Relaxed structures from a DFT study of these cases:
- the reaction OH* + Hacac → acac* + H2O (Hacac = acetylacetone (enol)) on TiN(111), with a full layer of O in the places of the next N, and H on one O in three
- acetylacetone (enol) adsorbed on TiN(111), with a full layer of O in the places of the next N, and H on one O in three

They can include metastable forms and reference structures, such as a clean host or a free molecule. Learned potentials proposed many of the starting structures, and made any amorphous part.

A slab (C5H12N36O26Ti48), relaxed in r2SCAN+rVV10 with the first 48 atoms held:
127
Lattice="10.3475 0 0 -5.1737 8.9612 0 0 0 32.5" pbc="T T F"
O 1.725 0 6
O 6.898 0 6
O -0.862 1.494 6
O 4.312 1.494 6
O 1.725 2.987 6
O 6.898 2.987 6
O -0.862 4.481 6
O 4.312 4.481 6
O -3.449 5.974 6
O 1.725 5.974 6
O -0.862 7.468 6
O 4.312 7.468 6
Ti 3.449 0 6.95
Ti 8.623 0 6.95
Ti 0.862 1.494 6.95
Ti 6.036 1.494 6.95
Ti -1.725 2.987 6.95
Ti 3.449 2.987 6.95
Ti 0.862 4.481 6.95
Ti 6.036 4.481 6.95
Ti -1.725 5.974 6.95
Ti 3.449 5.974 6.95
Ti -4.312 7.468 6.95
Ti 0.862 7.468 6.95
N 0 0 8.17
N 5.174 0 8.17
N 2.587 1.494 8.17
N 7.761 1.494 8.17
N 0 2.987 8.17
N 5.174 2.987 8.17
N -2.587 4.481 8.17
N 2.587 4.481 8.17
N 0 5.974 8.17
N 5.174 5.974 8.17
N -2.587 7.468 8.17
N 2.587 7.468 8.17
Ti 1.725 0 9.389
Ti 6.898 0 9.389
Ti -0.862 1.494 9.389
Ti 4.312 1.494 9.389
Ti 1.725 2.987 9.389
Ti 6.898 2.987 9.389
Ti -0.862 4.481 9.389
Ti 4.312 4.481 9.389
Ti -3.449 5.974 9.389
Ti 1.725 5.974 9.389
Ti -0.862 7.468 9.389
Ti 4.312 7.468 9.389
N 0.859 1.497 10.613
N 6.036 1.496 10.615
N -1.721 2.986 10.614
N 3.454 2.984 10.61
N 0.859 4.476 10.612
N 6.034 4.476 10.611
N -1.728 5.976 10.611
N 3.447 5.979 10.612
N -4.308 7.468 10.613
N 0.867 7.468 10.611
N -1.727 8.957 10.613
N 3.447 8.958 10.612
Ti 2.585 1.492 11.832
Ti 7.762 1.492 11.843
Ti 5.173 2.987 11.849
Ti 2.589 4.477 11.826
Ti 7.757 4.478 11.836
Ti -0.003 5.974 11.828
Ti 5.172 5.974 11.834
Ti 0 8.959 11.834
Ti 5.173 8.959 11.839
Ti 0 2.987 11.854
Ti -2.587 7.466 11.85
Ti 2.589 7.47 11.85
N -0.859 1.5 13.076
N 4.318 1.503 13.065
N 1.713 2.984 13.061
N 6.888 2.985 13.072
N -0.86 4.467 13.064
N 4.32 4.468 13.063
N -3.444 5.984 13.068
N 1.728 5.982 13.057
N -0.876 7.465 13.066
N 4.297 7.47 13.069
N 1.733 8.95 13.071
N -3.445 8.952 13.069
Ti 3.487 0.071 14.243
Ti 3.367 2.991 14.24
Ti 0.896 4.54 14.235
Ti 6.081 4.547 14.247
Ti -1.678 5.902 14.248
Ti 3.485 5.909 14.235
Ti 0.783 7.467 14.245
Ti 5.955 7.465 14.247
Ti 8.662 0.063 14.271
Ti 0.89 1.43 14.255
Ti 6.074 1.42 14.251
Ti 8.551 2.983 14.268
O 2.591 1.494 15.272
O 7.755 1.492 15.274
O -2.59 4.485 15.271
O 2.587 4.478 15.256
O 0.007 5.97 15.269
O 5.169 5.969 15.274
O -5.169 8.954 15.28
O -0.006 8.956 15.268
O 0.001 2.994 15.369
O 5.167 2.989 15.381
O -2.585 7.465 15.383
O 2.579 7.452 15.374
H 5.146 2.998 16.344
H 0.117 3.165 16.334
H 2.49 7.283 16.327
H -2.557 7.449 16.344
H 2.203 1.366 17.451
H 4.797 6.425 17.491
H 1.412 5.35 17.589
O 0.865 3.889 17.725
O 2.148 6.036 17.763
C 1.868 3.295 18.204
C 3.163 5.355 18.265
C 1.823 1.812 18.378
H 0.795 1.48 18.514
C 3.057 4.011 18.528
C 4.391 6.157 18.474
H 3.9 3.49 18.959
H 5.143 5.596 19.025
H 4.151 7.081 19.003
H 2.449 1.479 19.206

A slab (C5H12N36O26Ti48), relaxed in r2SCAN+rVV10 with the first 48 atoms held:
127
Lattice="10.3475 0 0 -5.1737 8.9612 0 0 0 32.5" pbc="T T F"
O 1.725 0 6
O 6.898 0 6
O -0.862 1.494 6
O 4.312 1.494 6
O 1.725 2.987 6
O 6.898 2.987 6
O -0.862 4.481 6
O 4.312 4.481 6
O -3.449 5.974 6
O 1.725 5.974 6
O -0.862 7.468 6
O 4.312 7.468 6
Ti 3.449 0 6.95
Ti 8.623 0 6.95
Ti 0.862 1.494 6.95
Ti 6.036 1.494 6.95
Ti -1.725 2.987 6.95
Ti 3.449 2.987 6.95
Ti 0.862 4.481 6.95
Ti 6.036 4.481 6.95
Ti -1.725 5.974 6.95
Ti 3.449 5.974 6.95
Ti -4.312 7.468 6.95
Ti 0.862 7.468 6.95
N 0 0 8.17
N 5.174 0 8.17
N 2.587 1.494 8.17
N 7.761 1.494 8.17
N 0 2.987 8.17
N 5.174 2.987 8.17
N -2.587 4.481 8.17
N 2.587 4.481 8.17
N 0 5.974 8.17
N 5.174 5.974 8.17
N -2.587 7.468 8.17
N 2.587 7.468 8.17
Ti 1.725 0 9.389
Ti 6.898 0 9.389
Ti -0.862 1.494 9.389
Ti 4.312 1.494 9.389
Ti 1.725 2.987 9.389
Ti 6.898 2.987 9.389
Ti -0.862 4.481 9.389
Ti 4.312 4.481 9.389
Ti -3.449 5.974 9.389
Ti 1.725 5.974 9.389
Ti -0.862 7.468 9.389
Ti 4.312 7.468 9.389
N 0.86 1.497 10.613
N 6.032 1.497 10.61
N -1.72 2.988 10.61
N 3.452 2.988 10.614
N 0.862 4.477 10.614
N 6.033 4.477 10.613
N -1.726 5.979 10.612
N 3.447 5.975 10.614
N -4.307 7.466 10.613
N 0.867 7.466 10.612
N -1.728 8.957 10.612
N 3.447 8.955 10.61
Ti 2.584 1.492 11.836
Ti 7.761 1.493 11.823
Ti 0 2.988 11.849
Ti -2.585 4.482 11.83
Ti 2.588 4.479 11.843
Ti -0.001 5.975 11.835
Ti 5.172 5.973 11.839
Ti -0.001 8.959 11.829
Ti 5.173 8.958 11.831
Ti 5.172 2.987 11.85
Ti -2.587 7.468 11.851
Ti 2.588 7.465 11.851
N -0.855 1.503 13.059
N 4.312 1.504 13.065
N 1.714 2.987 13.073
N 6.886 2.988 13.057
N -0.854 4.469 13.066
N 4.314 4.47 13.076
N -3.445 5.98 13.068
N 1.731 5.983 13.074
N -0.875 7.467 13.067
N 4.298 7.463 13.068
N -3.443 8.948 13.067
N 1.728 8.949 13.057
Ti 3.495 0.068 14.25
Ti 8.658 0.063 14.232
Ti 0.905 1.423 14.244
Ti 6.069 1.43 14.232
Ti 8.54 2.983 14.237
Ti -1.688 5.899 14.245
Ti 0.783 7.465 14.25
Ti 5.955 7.467 14.245
Ti 3.376 2.986 14.271
Ti 6.066 4.541 14.254
Ti 0.9 4.55 14.256
Ti 3.488 5.907 14.27
O 7.761 1.492 15.249
O 5.18 0.002 15.27
O 10.341 -0.001 15.271
O 2.583 1.484 15.271
O 2.581 4.478 15.275
O 7.761 4.469 15.269
O -0.006 5.973 15.272
O 5.181 5.975 15.281
O -0.01 2.98 15.38
O 5.177 2.98 15.365
O -2.586 7.466 15.383
O 2.581 7.485 15.381
H 5.325 2.841 16.331
H -0.06 2.955 16.342
H -2.566 7.475 16.345
H 2.525 7.646 16.336
H 4.923 8.655 17.485
H 6.713 0.769 17.624
H 6.346 4.781 17.629
O 6.157 2.246 17.71
O 7.457 0.101 17.808
C 7.18 2.871 18.095
H -2.278 4.828 18.079
C 8.485 0.815 18.226
C 7.109 4.355 18.28
C 8.389 2.177 18.396
C 9.72 0.03 18.458
H -1.101 2.724 18.763
H 0.139 0.626 18.947
H 4.32 8.107 19.056
H 6.834 4.558 19.321

A slab (C5H12N36O26Ti48), relaxed in r2SCAN+rVV10 with the first 48 atoms held:
127
Lattice="10.3475 0 0 -5.1737 8.9612 0 0 0 32.5" pbc="T T F"
O 1.725 0 6
O 6.898 0 6
O -0.862 1.494 6
O 4.312 1.494 6
O 1.725 2.987 6
O 6.898 2.987 6
O -0.862 4.481 6
O 4.312 4.481 6
O -3.449 5.974 6
O 1.725 5.974 6
O -0.862 7.468 6
O 4.312 7.468 6
Ti 3.449 0 6.95
Ti 8.623 0 6.95
Ti 0.862 1.494 6.95
Ti 6.036 1.494 6.95
Ti -1.725 2.987 6.95
Ti 3.449 2.987 6.95
Ti 0.862 4.481 6.95
Ti 6.036 4.481 6.95
Ti -1.725 5.974 6.95
Ti 3.449 5.974 6.95
Ti -4.312 7.468 6.95
Ti 0.862 7.468 6.95
N 0 0 8.17
N 5.174 0 8.17
N 2.587 1.494 8.17
N 7.761 1.494 8.17
N 0 2.987 8.17
N 5.174 2.987 8.17
N -2.587 4.481 8.17
N 2.587 4.481 8.17
N 0 5.974 8.17
N 5.174 5.974 8.17
N -2.587 7.468 8.17
N 2.587 7.468 8.17
Ti 1.725 0 9.389
Ti 6.898 0 9.389
Ti -0.862 1.494 9.389
Ti 4.312 1.494 9.389
Ti 1.725 2.987 9.389
Ti 6.898 2.987 9.389
Ti -0.862 4.481 9.389
Ti 4.312 4.481 9.389
Ti -3.449 5.974 9.389
Ti 1.725 5.974 9.389
Ti -0.862 7.468 9.389
Ti 4.312 7.468 9.389
N 0.861 1.498 10.611
N 6.034 1.494 10.615
N -1.719 2.986 10.613
N 3.453 2.985 10.612
N 0.859 4.477 10.614
N 6.035 4.475 10.609
N -1.726 5.977 10.613
N 3.446 5.979 10.611
N -4.306 7.468 10.611
N 0.864 7.468 10.614
N -1.725 8.958 10.614
N 3.446 8.957 10.61
Ti -0.001 0 11.828
Ti 2.584 1.494 11.836
Ti 7.761 1.491 11.837
Ti 5.175 2.987 11.849
Ti 2.587 4.48 11.832
Ti 7.76 4.475 11.832
Ti -0.002 5.973 11.839
Ti 5.172 5.972 11.824
Ti -0.001 8.959 11.843
Ti 0.002 2.987 11.853
Ti -2.586 7.469 11.85
Ti 2.585 7.469 11.85
N -0.856 1.502 13.067
N 4.315 1.5 13.073
N 1.711 2.987 13.067
N 6.884 2.983 13.066
N -0.859 4.47 13.069
N 4.317 4.467 13.061
N -3.442 5.981 13.058
N 1.727 5.986 13.067
N -0.872 7.468 13.077
N 4.299 7.469 13.058
N 1.73 8.948 13.073
N -3.441 8.952 13.065
Ti 0.898 1.416 14.248
Ti 3.367 2.984 14.244
Ti 8.542 2.988 14.244
Ti 0.902 4.547 14.245
Ti 6.074 4.551 14.239
Ti 3.488 5.91 14.232
Ti 5.965 7.468 14.233
Ti 3.484 0.063 14.272
Ti 8.659 0.065 14.251
Ti 6.079 1.423 14.254
Ti -1.687 5.913 14.255
Ti 0.783 7.464 14.27
O 5.173 0.002 15.275
O 2.582 1.496 15.272
O 7.764 1.494 15.273
O 2.589 4.482 15.271
O 7.75 4.481 15.27
O -0.002 5.964 15.28
O 5.174 5.97 15.252
O 5.172 8.95 15.271
O -0.001 2.984 15.383
O 5.172 2.995 15.381
O -2.595 7.465 15.366
O 2.604 7.462 15.38
H 0.002 2.958 16.345
H 5.17 3.037 16.343
H -2.792 7.403 16.331
H 2.771 7.432 16.335
H 2.412 4.888 17.487
H 5.052 7.261 17.617
O -3.736 6.987 17.711
H -1.618 5.621 17.772
O 4.099 6.962 17.802
H 7.875 4.065 17.902
C 6.625 5.793 18.106
C 4.19 5.717 18.233
C -2.415 5.085 18.285
C 5.41 5.11 18.413
C 2.885 5.054 18.462
H 5.444 4.096 18.789
H 3.007 4.096 18.963
H 2.234 5.704 19.049
H -2.186 5.035 19.354

A slab (C5H12N36O26Ti48), relaxed in r2SCAN+rVV10 with the first 48 atoms held:
127
Lattice="10.3475 0 0 -5.1737 8.9612 0 0 0 32.5" pbc="T T F"
O 1.725 0 6
O 6.898 0 6
O -0.862 1.494 6
O 4.312 1.494 6
O 1.725 2.987 6
O 6.898 2.987 6
O -0.862 4.481 6
O 4.312 4.481 6
O -3.449 5.974 6
O 1.725 5.974 6
O -0.862 7.468 6
O 4.312 7.468 6
Ti 3.449 0 6.95
Ti 8.623 0 6.95
Ti 0.862 1.494 6.95
Ti 6.036 1.494 6.95
Ti -1.725 2.987 6.95
Ti 3.449 2.987 6.95
Ti 0.862 4.481 6.95
Ti 6.036 4.481 6.95
Ti -1.725 5.974 6.95
Ti 3.449 5.974 6.95
Ti -4.312 7.468 6.95
Ti 0.862 7.468 6.95
N 0 0 8.17
N 5.174 0 8.17
N 2.587 1.494 8.17
N 7.761 1.494 8.17
N 0 2.987 8.17
N 5.174 2.987 8.17
N -2.587 4.481 8.17
N 2.587 4.481 8.17
N 0 5.974 8.17
N 5.174 5.974 8.17
N -2.587 7.468 8.17
N 2.587 7.468 8.17
Ti 1.725 0 9.389
Ti 6.898 0 9.389
Ti -0.862 1.494 9.389
Ti 4.312 1.494 9.389
Ti 1.725 2.987 9.389
Ti 6.898 2.987 9.389
Ti -0.862 4.481 9.389
Ti 4.312 4.481 9.389
Ti -3.449 5.974 9.389
Ti 1.725 5.974 9.389
Ti -0.862 7.468 9.389
Ti 4.312 7.468 9.389
N 0.859 1.498 10.612
N 6.034 1.497 10.614
N -1.721 2.987 10.614
N 3.455 2.988 10.612
N 0.861 4.476 10.612
N 6.035 4.476 10.613
N -1.727 5.974 10.612
N 3.448 5.978 10.612
N -4.308 7.468 10.611
N 0.867 7.466 10.611
N -1.727 8.956 10.61
N 3.445 8.959 10.612
Ti 2.588 1.492 11.826
Ti 7.757 1.497 11.839
Ti 2.588 4.481 11.831
Ti 7.759 4.477 11.838
Ti -0.001 5.972 11.833
Ti 5.175 5.971 11.834
Ti -2.586 7.463 11.846
Ti 2.587 7.47 11.848
Ti 0 8.957 11.832
Ti 5.171 8.96 11.83
Ti -0.002 2.988 11.853
Ti 5.175 2.989 11.854
N -0.858 1.501 13.068
N 4.319 1.503 13.064
N 1.714 2.986 13.063
N 6.891 2.988 13.077
N -0.857 4.468 13.068
N 4.317 4.468 13.068
N -3.448 5.982 13.064
N 1.728 5.979 13.068
N -0.875 7.47 13.06
N 4.294 7.467 13.065
N 1.731 8.949 13.068
N -3.445 8.951 13.061
Ti 3.488 0.071 14.242
Ti 6.077 1.422 14.249
Ti -1.687 5.915 14.224
Ti 3.488 5.901 14.247
Ti 0.78 7.463 14.243
Ti 5.951 7.466 14.238
Ti 8.663 0.07 14.255
Ti 0.893 1.434 14.258
Ti 3.365 2.985 14.25
Ti 8.564 2.98 14.267
Ti 0.892 4.534 14.26
Ti 6.073 4.548 14.25
O 2.593 1.487 15.252
O 7.756 1.489 15.271
O -2.588 4.5 15.31
O 2.587 4.477 15.271
O -0.006 5.971 15.265
O 5.173 5.975 15.27
O -0.006 8.952 15.27
O 5.174 8.955 15.259
O 0.011 2.974 15.354
O 5.171 2.983 15.385
O -2.601 7.476 15.37
O 2.583 7.463 15.381
H 5.157 2.957 16.348
H -2.663 7.529 16.329
H 2.585 7.457 16.344
H 0.181 2.921 16.352
H -1.878 4.581 16.897
H -0.826 7.127 17.283
O -1.207 4.262 17.55
O 1.031 2.712 17.675
H 3.529 4.243 18.111
C -0.46 5.208 18.094
C -1.034 6.582 18.209
C 1.496 3.681 18.289
H -2.113 6.537 18.375
C 0.797 4.916 18.536
H 3.282 2.587 18.717
C 2.924 3.613 18.774
H -0.573 7.134 19.026
H 1.333 5.7 19.055
H 3.036 4.003 19.786

A slab (C5H12N36O26Ti48), relaxed in r2SCAN+rVV10 with the first 48 atoms held:
127
Lattice="10.3475 0 0 -5.1737 8.9612 0 0 0 32.5" pbc="T T F"
O 1.725 0 6
O 6.898 0 6
O -0.862 1.494 6
O 4.312 1.494 6
O 1.725 2.987 6
O 6.898 2.987 6
O -0.862 4.481 6
O 4.312 4.481 6
O -3.449 5.974 6
O 1.725 5.974 6
O -0.862 7.468 6
O 4.312 7.468 6
Ti 3.449 0 6.95
Ti 8.623 0 6.95
Ti 0.862 1.494 6.95
Ti 6.036 1.494 6.95
Ti -1.725 2.987 6.95
Ti 3.449 2.987 6.95
Ti 0.862 4.481 6.95
Ti 6.036 4.481 6.95
Ti -1.725 5.974 6.95
Ti 3.449 5.974 6.95
Ti -4.312 7.468 6.95
Ti 0.862 7.468 6.95
N 0 0 8.17
N 5.174 0 8.17
N 2.587 1.494 8.17
N 7.761 1.494 8.17
N 0 2.987 8.17
N 5.174 2.987 8.17
N -2.587 4.481 8.17
N 2.587 4.481 8.17
N 0 5.974 8.17
N 5.174 5.974 8.17
N -2.587 7.468 8.17
N 2.587 7.468 8.17
Ti 1.725 0 9.389
Ti 6.898 0 9.389
Ti -0.862 1.494 9.389
Ti 4.312 1.494 9.389
Ti 1.725 2.987 9.389
Ti 6.898 2.987 9.389
Ti -0.862 4.481 9.389
Ti 4.312 4.481 9.389
Ti -3.449 5.974 9.389
Ti 1.725 5.974 9.389
Ti -0.862 7.468 9.389
Ti 4.312 7.468 9.389
N 0.861 1.496 10.612
N 6.034 1.496 10.612
N -1.721 2.986 10.611
N 3.452 2.985 10.613
N 0.859 4.477 10.612
N 6.033 4.476 10.611
N -1.727 5.98 10.612
N 3.447 5.976 10.612
N -4.307 7.466 10.613
N 0.866 7.47 10.614
N -1.726 8.959 10.613
N 3.447 8.955 10.613
Ti 5.172 0.001 11.841
Ti 2.583 1.492 11.839
Ti 7.76 1.488 11.829
Ti -0.001 2.985 11.848
Ti -2.586 4.483 11.826
Ti 2.584 4.478 11.834
Ti -0.001 5.975 11.832
Ti 5.171 5.972 11.834
Ti -5.17 8.96 11.834
Ti 5.172 2.985 11.854
Ti -2.586 7.473 11.853
Ti 2.588 7.464 11.85
N -0.859 1.501 13.062
N 4.318 1.5 13.07
N 1.714 2.984 13.068
N 6.885 2.984 13.061
N -0.856 4.469 13.061
N 4.319 4.473 13.062
N -3.445 5.983 13.066
N 1.73 5.984 13.068
N -0.876 7.467 13.069
N 4.298 7.465 13.068
N -3.443 8.948 13.071
N 1.728 8.952 13.071
Ti 8.66 0.068 14.249
Ti 0.895 1.421 14.241
Ti 3.397 2.991 14.241
Ti 8.537 2.987 14.238
Ti 0.903 4.546 14.242
Ti -1.683 5.902 14.244
Ti 5.954 7.466 14.249
Ti 3.487 0.066 14.251
Ti 6.066 1.434 14.274
Ti 6.071 4.535 14.256
Ti 3.49 5.897 14.253
Ti 0.779 7.467 14.25
O -2.579 4.48 15.249
O 2.567 1.497 15.311
O 7.766 1.493 15.261
O 5.189 2.988 15.35
O 2.579 4.475 15.269
O 0 5.966 15.272
O 5.172 5.971 15.27
O -0.002 8.958 15.271
O 5.17 8.957 15.273
O -0.016 2.979 15.372
O -2.587 7.46 15.384
O 2.587 7.463 15.382
H -0.101 2.96 16.33
H 5.309 3.13 16.346
H -2.576 7.436 16.346
H 2.588 7.466 16.345
H 2.863 2.105 16.897
H 1.109 4.306 17.364
O 3.468 2.552 17.543
O 5.885 3.815 17.657
C 2.984 3.65 18.097
H 5.696 6.746 18.096
C 1.502 3.777 18.238
H 1.035 2.792 18.317
C 5.245 4.678 18.27
C 3.829 4.63 18.53
H -3.301 5.748 18.686
C 5.972 5.911 18.751
H 1.241 4.363 19.118
H 3.387 5.468 19.053
H 5.688 6.185 19.768

A slab (C5H12N36O26Ti48), relaxed in r2SCAN+rVV10 with the first 48 atoms held:
127
Lattice="10.3475 0 0 -5.1737 8.9612 0 0 0 32.5" pbc="T T F"
O 1.725 0 6
O 6.898 0 6
O -0.862 1.494 6
O 4.312 1.494 6
O 1.725 2.987 6
O 6.898 2.987 6
O -0.862 4.481 6
O 4.312 4.481 6
O -3.449 5.974 6
O 1.725 5.974 6
O -0.862 7.468 6
O 4.312 7.468 6
Ti 3.449 0 6.95
Ti 8.623 0 6.95
Ti 0.862 1.494 6.95
Ti 6.036 1.494 6.95
Ti -1.725 2.987 6.95
Ti 3.449 2.987 6.95
Ti 0.862 4.481 6.95
Ti 6.036 4.481 6.95
Ti -1.725 5.974 6.95
Ti 3.449 5.974 6.95
Ti -4.312 7.468 6.95
Ti 0.862 7.468 6.95
N 0 0 8.17
N 5.174 0 8.17
N 2.587 1.494 8.17
N 7.761 1.494 8.17
N 0 2.987 8.17
N 5.174 2.987 8.17
N -2.587 4.481 8.17
N 2.587 4.481 8.17
N 0 5.974 8.17
N 5.174 5.974 8.17
N -2.587 7.468 8.17
N 2.587 7.468 8.17
Ti 1.725 0 9.389
Ti 6.898 0 9.389
Ti -0.862 1.494 9.389
Ti 4.312 1.494 9.389
Ti 1.725 2.987 9.389
Ti 6.898 2.987 9.389
Ti -0.862 4.481 9.389
Ti 4.312 4.481 9.389
Ti -3.449 5.974 9.389
Ti 1.725 5.974 9.389
Ti -0.862 7.468 9.389
Ti 4.312 7.468 9.389
N 0.862 1.497 10.613
N 6.034 1.496 10.614
N -1.72 2.986 10.612
N 3.453 2.986 10.613
N 0.859 4.476 10.612
N 6.034 4.475 10.61
N -1.726 5.978 10.611
N 3.445 5.977 10.611
N -4.306 7.468 10.61
N 0.864 7.469 10.613
N -1.726 8.958 10.613
N 3.446 8.957 10.612
Ti 5.173 0.001 11.842
Ti 2.586 1.493 11.839
Ti 7.76 1.492 11.835
Ti -2.586 4.477 11.828
Ti 2.585 4.478 11.832
Ti -0.001 5.973 11.835
Ti 5.17 5.973 11.823
Ti -2.585 7.469 11.85
Ti 2.584 7.468 11.848
Ti -5.174 8.96 11.83
Ti 0.001 2.986 11.851
Ti 5.174 2.987 11.851
N -0.857 1.503 13.067
N 4.316 1.498 13.077
N 1.713 2.986 13.069
N 6.885 2.983 13.065
N -0.858 4.47 13.067
N 4.315 4.467 13.059
N -3.442 5.981 13.056
N 1.729 5.984 13.065
N -0.875 7.468 13.072
N 4.298 7.468 13.059
N -3.44 8.952 13.066
N 1.729 8.951 13.073
Ti 8.661 0.07 14.247
Ti 0.9 1.42 14.246
Ti 8.539 2.992 14.247
Ti 0.904 4.547 14.244
Ti 6.074 4.546 14.233
Ti 3.492 5.905 14.235
Ti 5.966 7.467 14.232
Ti 3.484 0.059 14.275
Ti 6.074 1.426 14.264
Ti 3.374 2.979 14.251
Ti -1.686 5.912 14.255
Ti 0.781 7.464 14.254
O 5.173 5.973 15.249
O 2.579 1.493 15.281
O 7.766 1.492 15.273
O 2.589 4.482 15.272
O 7.751 4.483 15.27
O 0.001 5.966 15.269
O 5.172 8.95 15.268
O 0.003 8.958 15.274
O -0.002 2.986 15.383
O 5.177 3.001 15.381
O -2.592 7.456 15.364
O 2.595 7.461 15.38
H -0.023 3 16.345
H 5.231 3.154 16.336
H -2.741 7.312 16.331
H 2.639 7.441 16.342
H 2.829 4.251 17.478
H 1.431 0.308 17.57
H 6.239 5.266 17.637
O -3.543 6.733 17.713
O 5.489 4.602 17.819
H 10.084 0.374 18.121
C 5.786 7.37 18.095
C 4.466 5.326 18.232
C -4.47 8.854 18.268
C 4.574 6.687 18.399
C 3.222 4.555 18.456
H 3.72 7.242 18.762
H 3.438 3.651 19.028
H 2.469 5.15 18.969
H 1.044 0.099 19.288

A slab (C5H10N36O25Ti48), relaxed in r2SCAN+rVV10 with the first 48 atoms held:
124
Lattice="10.3475 0 0 -5.1737 8.9612 0 0 0 32.5" pbc="T T F"
O 1.725 0 6
O 6.898 0 6
O -0.862 1.494 6
O 4.312 1.494 6
O 1.725 2.987 6
O 6.898 2.987 6
O -0.862 4.481 6
O 4.312 4.481 6
O -3.449 5.974 6
O 1.725 5.974 6
O -0.862 7.468 6
O 4.312 7.468 6
Ti 3.449 0 6.95
Ti 8.623 0 6.95
Ti 0.862 1.494 6.95
Ti 6.036 1.494 6.95
Ti -1.725 2.987 6.95
Ti 3.449 2.987 6.95
Ti 0.862 4.481 6.95
Ti 6.036 4.481 6.95
Ti -1.725 5.974 6.95
Ti 3.449 5.974 6.95
Ti -4.312 7.468 6.95
Ti 0.862 7.468 6.95
N 0 0 8.17
N 5.174 0 8.17
N 2.587 1.494 8.17
N 7.761 1.494 8.17
N 0 2.987 8.17
N 5.174 2.987 8.17
N -2.587 4.481 8.17
N 2.587 4.481 8.17
N 0 5.974 8.17
N 5.174 5.974 8.17
N -2.587 7.468 8.17
N 2.587 7.468 8.17
Ti 1.725 0 9.389
Ti 6.898 0 9.389
Ti -0.862 1.494 9.389
Ti 4.312 1.494 9.389
Ti 1.725 2.987 9.389
Ti 6.898 2.987 9.389
Ti -0.862 4.481 9.389
Ti 4.312 4.481 9.389
Ti -3.449 5.974 9.389
Ti 1.725 5.974 9.389
Ti -0.862 7.468 9.389
Ti 4.312 7.468 9.389
N 0.859 1.493 10.613
N 6.036 1.496 10.612
N -1.722 2.985 10.612
N 3.453 2.987 10.61
N 0.859 4.476 10.611
N 6.032 4.479 10.613
N -1.727 5.98 10.61
N 3.446 5.98 10.611
N -4.308 7.469 10.614
N 0.869 7.468 10.611
N -1.725 8.956 10.613
N 3.448 8.957 10.615
Ti 2.586 1.491 11.832
Ti 7.76 1.489 11.84
Ti 0.002 2.988 11.844
Ti 5.173 2.983 11.839
Ti -2.586 4.481 11.829
Ti 2.59 4.482 11.828
Ti -0.001 5.976 11.829
Ti 5.168 5.978 11.839
Ti -2.593 7.467 11.845
Ti 2.588 7.469 11.849
Ti 0.006 8.96 11.838
Ti 5.173 8.957 11.847
N -0.86 1.496 13.076
N 4.318 1.502 13.062
N 1.71 2.979 13.057
N 6.889 2.989 13.064
N -0.864 4.467 13.057
N 4.318 4.473 13.061
N -3.444 5.986 13.067
N 1.73 5.988 13.062
N -0.87 7.468 13.067
N 4.296 7.466 13.075
N 1.732 8.942 13.072
N -3.444 8.95 13.074
Ti 3.485 0.069 14.249
Ti 6.073 1.424 14.237
Ti 3.371 2.983 14.231
Ti 0.885 4.536 14.214
Ti 6.075 4.548 14.244
Ti -1.682 5.902 14.249
Ti 8.652 0.047 14.259
Ti 0.895 1.427 14.269
Ti 8.554 2.986 14.264
Ti 3.482 5.916 14.257
Ti 0.788 7.465 14.267
Ti 5.956 7.463 14.257
O 7.752 1.507 15.246
O 2.586 4.477 15.235
O -0.005 5.973 15.237
O 5.177 0.003 15.268
O 2.591 1.5 15.27
O 7.758 4.483 15.26
O 5.17 5.965 15.27
O -5.172 8.956 15.272
O 0.009 2.995 15.372
O 5.174 2.981 15.372
O -2.583 7.463 15.384
O 2.557 7.381 15.541
H 5.176 2.955 16.334
H 0.162 3.22 16.316
H -2.568 7.445 16.346
C 2.502 7.358 16.931
H 8.867 0.15 17.23
H 7.135 0.434 17.259
H 2.973 2.932 17.526
O 0.848 4.388 17.497
H 4.08 4.364 17.555
C 1.982 4.829 17.585
C 2.74 8.693 17.559
C 2.263 6.29 17.705
C 3.148 3.933 17.921
H 2.745 8.605 18.643
H 2.317 6.531 18.766
H 3.213 3.873 19.013
